Relaxed surfaces of InMoV2 (Fm-3m)

Miller indices refer to the conventional cell with roughly a = 6.4 Å. A slab's termination, or an adsorbate's site, needn't be the most stable one. Unless it was free, the lattice is the bulk crystal's, which may come from another functional.

A (110) slab (10 In, 10 Mo and 20 V atoms), relaxed in r2SCAN:
40
Lattice="7.7285 0 0 -2.645 7.3709 0 0 0 23.6226" pbc="T T F"
In 3.864 0 7.158
In -1.323 3.685 7.158
V 6.509 0.876 7.335
V 3.761 2.809 7.335
V 1.322 4.562 7.335
V -1.425 6.495 7.335
Mo 1.271 1.843 7.579
Mo 3.813 5.528 7.579
V 2.599 0.94 9.524
V -0.057 2.745 9.524
V 5.141 4.626 9.524
V 2.484 6.431 9.524
In 0 0 9.641
Mo 5.135 1.843 9.584
In 2.542 3.685 9.641
Mo -0.052 5.528 9.584
In 3.864 0 11.811
V 6.424 0.965 11.811
Mo 1.271 1.843 11.811
V 3.846 2.72 11.811
In -1.323 3.685 11.811
V 1.238 4.651 11.811
Mo 3.813 5.528 11.811
V -1.341 6.406 11.811
In 0 0 13.982
Mo 5.135 1.843 14.038
In 2.542 3.685 13.982
Mo -0.052 5.528 14.038
V 2.599 0.94 14.099
V -0.057 2.745 14.099
V 5.141 4.626 14.099
V 2.484 6.431 14.099
Mo 1.271 1.843 16.044
Mo 3.813 5.528 16.044
V 6.509 0.876 16.287
V 3.761 2.809 16.287
V 1.322 4.562 16.287
V -1.425 6.495 16.287
In 3.864 0 16.465
In -1.323 3.685 16.465

A (100) slab (8 In, 8 Mo and 16 V atoms), relaxed in r2SCAN:
32
Lattice="4.5213 0 0 0 8.9539 0 0 0 27.3559" pbc="T T F"
V 0 6.59 7.688
V 2.261 5.267 8.133
In 0 3.812 8.302
In 0 0.19 8.877
Mo 2.261 7.272 9.005
Mo 2.261 2.258 9.196
V 0 6.323 10.117
V 2.261 4.501 10.348
V 2.261 0.189 10.609
V 0 2.339 10.605
In 2.261 6.755 11.979
Mo 0 4.512 12.136
Mo 0 0.078 12.194
In 2.261 2.403 12.168
V 2.261 0.062 13.675
V 0 2.231 13.662
V 2.261 4.617 13.696
V 0 6.785 13.684
Mo 2.261 2.336 15.223
In 0 4.444 15.191
Mo 2.261 6.77 15.164
In 0 0.092 15.38
V 2.261 4.508 16.754
V 0 6.659 16.75
V 0 2.347 17.011
V 2.261 0.528 17.243
Mo 0 4.59 18.163
Mo 0 8.53 18.353
In 2.261 6.659 18.481
In 2.261 3.038 19.061
V 0 1.582 19.227
V 2.261 0.259 19.672

A (311) slab (12 In, 12 Mo and 24 V atoms), relaxed in r2SCAN:
48
Lattice="7.7285 0 0 -2.645 8.6471 0 0 0 26.142" pbc="T T F"
In 4.31 1.302 7.238
V 2.427 5.404 7.761
V 1.641 0.495 8.045
Mo 3.947 8.346 8.526
Mo 5.034 3.892 8.556
V 2.743 3.039 8.822
V 1.336 7.606 8.757
In 0.004 2.586 8.89
In -1.28 6.509 8.922
V 3.805 5.869 9.644
V 5.291 1.627 9.798
Mo 1.284 5.116 10.221
Mo 2.677 0.819 10.322
V 0.1 0.05 10.565
V -1.289 4.323 10.666
In 3.884 3.553 11.236
In 2.581 7.868 11.161
V 1.261 2.754 11.575
V -0.081 7.053 11.551
Mo 5.144 6.295 12.132
Mo 6.475 1.991 12.159
V 2.555 5.507 12.537
V 3.928 1.191 12.598
In 1.319 0.402 13.069
In -0.004 4.725 13.069
V 3.793 8.259 13.54
V 5.166 3.943 13.6
Mo 2.578 3.155 14.006
Mo 1.247 7.459 13.979
V 0.074 2.397 14.587
V -1.268 6.696 14.561
In 3.837 5.897 14.902
In 5.141 1.582 14.977
V 1.283 5.127 15.472
V 2.538 0.753 15.572
Mo 5.044 8.631 15.815
Mo -1.291 4.334 15.917
V 2.431 7.823 16.34
V 3.918 3.581 16.494
In 1.273 2.941 17.215
In -0.011 6.865 17.247
V 4.978 6.412 17.315
V 6.385 1.843 17.381
Mo 3.774 1.103 17.612
Mo 2.686 5.558 17.581
V 0.997 0.308 18.093
V 5.296 4.047 18.376
In 3.41 8.147 18.901

A (331) slab (16 In, 16 Mo and 32 V atoms, net moment 14.4 μB), relaxed in r2SCAN with the first 22 atoms held:
64
Lattice="9.0426 0 0 2.2606 9.7726 0 0 0 26.2383" pbc="T T F"
V 2.261 5.642 11.327
V 6.782 5.642 11.327
Mo 4.521 4.061 11.662
Mo 9.043 4.061 11.662
V 2.261 2.48 11.997
V 6.782 2.48 11.997
In 4.521 0.964 12.391
In 9.043 0.964 12.391
V 4.521 9.221 12.784
V 9.043 9.221 12.784
Mo 2.261 7.64 13.119
Mo 6.782 7.64 13.119
V 4.521 6.059 13.454
V 9.043 6.059 13.454
In 2.261 4.543 13.848
In 6.782 4.543 13.848
V 4.521 3.028 14.242
V 9.043 3.028 14.242
Mo 2.261 1.446 14.576
Mo 6.782 1.446 14.576
V 2.261 9.638 14.911
V 6.782 9.638 14.911
In 2.248 8.656 6.878
Mo 9.04 2.811 7.743
V 1.612 0.882 8.008
V 7.416 0.89 8.008
In 6.785 9.693 7.957
V 4.437 8.249 8.49
V 9.099 8.188 8.47
Mo 2.223 6.581 8.922
Mo 6.801 6.68 9.037
V 9.053 5.068 9.201
V 4.516 5.166 9.18
In 2.309 3.527 9.286
In 6.741 3.548 9.292
V 4.533 1.996 9.886
V 9.043 2.012 9.858
V 2.255 8.902 10.008
Mo 2.345 0.483 10.342
Mo 6.701 0.47 10.341
V 6.789 8.586 10.604
In 4.433 7.216 10.996
In 9.128 7.196 10.991
In 4.61 8.064 15.242
In 8.957 8.084 15.247
V 2.254 6.694 15.635
Mo 4.437 5.025 15.896
Mo 9.124 5.038 15.897
V 6.788 6.378 16.23
V 2.249 3.512 16.353
V 6.781 3.495 16.381
In 9.083 1.959 16.947
V 6.772 0.439 17.038
In 4.473 1.98 16.953
V 2.266 0.342 17.058
Mo 2.242 8.6 17.202
Mo 6.82 8.699 17.316
V 4.605 7.03 17.748
V 8.986 7.092 17.768
V 5.17 4.625 18.23
V 8.408 4.617 18.23
In 2.257 5.587 18.281
Mo 6.785 2.696 18.495
In 6.795 6.624 19.361

A (210) slab (16 In, 16 Mo and 32 V atoms), relaxed in r2SCAN:
64
Lattice="7.7285 0 0 2.645 11.6661 0 0 0 26.0297" pbc="T T F"
V 1.697 2.226 7.523
V 5.372 11.374 7.453
In 7.721 0.052 7.855
In 5.426 5.881 7.977
Mo 6.559 2.947 8.329
Mo 4.042 8.758 8.326
V 5.148 0.685 8.731
V 3.989 3.496 8.705
V 2.796 6.559 8.736
V 9.288 9.311 8.774
In 1.329 4.268 9.292
In 6.633 9.83 9.315
Mo 2.644 1.145 9.592
Mo 7.874 7.047 9.655
V 7.807 1.841 10.129
V 3.973 10.444 10.129
V 6.487 4.647 10.204
V 5.272 7.584 10.169
In 5.186 2.343 10.937
Mo 3.935 5.26 10.945
Mo 9.15 11.07 10.892
In 2.695 8.153 10.97
V 6.597 11.622 11.54
V 2.549 2.961 11.579
V 1.354 5.836 11.57
V 7.8 8.718 11.56
In 1.35 0.569 12.272
Mo 7.779 3.508 12.32
In 6.517 6.428 12.332
Mo 5.261 9.315 12.305
V 6.475 1.11 13.01
V 5.222 4.12 13.021
V 3.931 6.943 13.044
V 2.682 9.953 12.987
Mo 3.919 1.722 13.71
Mo 9.081 7.581 13.727
In 7.825 10.468 13.698
In 2.619 4.661 13.759
V 1.421 2.269 14.452
V 7.745 5.272 14.489
V 6.541 8.178 14.469
V 5.259 11.06 14.461
In 6.513 2.887 15.095
Mo 5.192 5.826 15.138
In 3.918 8.743 15.061
Mo 2.678 11.636 15.087
V 5.21 0.582 15.827
V 3.892 3.388 15.901
V 2.641 6.451 15.902
V 9.07 9.311 15.861
Mo 1.327 4.084 16.439
Mo 6.468 9.849 16.376
In 2.64 0.963 16.74
In 7.709 7.065 16.713
V 7.709 1.734 17.326
V 6.553 4.543 17.302
V 5.055 7.585 17.257
V 3.818 10.337 17.295
Mo 5.139 2.282 17.701
Mo 2.571 8.136 17.705
In 8.917 11.015 18.053
In 3.976 5.176 18.173
V 2.269 3.005 18.51
V 8.972 5.527 18.576

A (310) slab (22 In, 22 Mo and 44 V atoms), relaxed in r2SCAN:
88
Lattice="10.0306 0 0 0.1591 12.7245 0 0 0 24.7024" pbc="T T F"
In 4.109 0.013 7.237
In 4.189 6.375 7.237
V 9.26 1.594 7.403
V 9.339 7.956 7.403
V 9.397 4.627 7.461
V 9.477 10.99 7.461
Mo 4.06 3.19 7.606
Mo 4.14 9.552 7.606
In 7.05 3.195 8.042
In 7.129 9.558 8.042
V 2.06 1.701 8.287
V 2.139 4.713 8.293
V 2.14 8.063 8.287
V 2.218 11.076 8.293
Mo 7.209 0 8.488
Mo 7.288 6.362 8.488
V 5.087 1.61 9.27
V 5.068 4.741 9.287
V 5.167 7.972 9.27
V 5.147 11.103 9.287
In 0.112 0.008 9.417
In 0.191 6.37 9.417
Mo 0.102 3.159 9.469
Mo 0.181 9.521 9.469
V 8.026 1.581 10.288
V 8.121 4.753 10.257
V 8.105 7.943 10.288
V 8.201 11.115 10.257
In 3.091 3.171 10.394
Mo 3.126 6.345 10.396
In 3.17 9.533 10.394
Mo 3.206 12.707 10.396
Mo 6.079 3.164 11.327
In 6.116 6.342 11.287
Mo 6.158 9.526 11.327
In 6.196 12.704 11.287
V 1.094 1.582 11.394
V 1.083 4.76 11.419
V 1.173 7.944 11.394
V 1.162 11.122 11.419
V 4.118 4.793 12.338
V 4.197 11.156 12.338
V 4.034 1.531 12.364
In 9.091 3.162 12.351
Mo 9.131 6.343 12.351
V 4.114 7.893 12.364
In 9.171 9.524 12.351
Mo 9.211 12.705 12.351
V 7.069 1.564 13.283
V 7.058 4.742 13.308
V 7.149 7.927 13.283
V 7.138 11.105 13.308
Mo 2.073 3.16 13.375
In 2.115 6.345 13.416
Mo 2.153 9.522 13.375
In 2.195 12.707 13.416
In 5.061 3.153 14.308
Mo 5.105 6.341 14.306
In 5.141 9.516 14.308
Mo 5.185 12.704 14.306
V 0.031 1.571 14.445
V 0.126 4.743 14.414
V 0.11 7.933 14.445
V 0.206 11.105 14.414
Mo 8.05 3.165 15.233
Mo 8.129 9.527 15.233
In 8.04 6.316 15.285
In 8.12 12.678 15.285
V 3.084 1.583 15.415
V 3.065 4.714 15.433
V 3.164 7.946 15.415
V 3.144 11.077 15.433
Mo 0.943 6.324 16.215
Mo 1.023 12.686 16.215
V 6.013 1.611 16.409
V 6.091 4.623 16.415
V 6.093 7.973 16.409
V 6.171 10.985 16.415
In 1.102 3.129 16.66
In 1.182 9.491 16.66
Mo 4.091 3.134 17.097
Mo 4.171 9.496 17.097
V 8.785 1.697 17.241
V 8.865 8.059 17.241
V 8.923 4.73 17.3
V 9.002 11.093 17.3
In 4.043 6.311 17.466
In 4.122 12.674 17.466
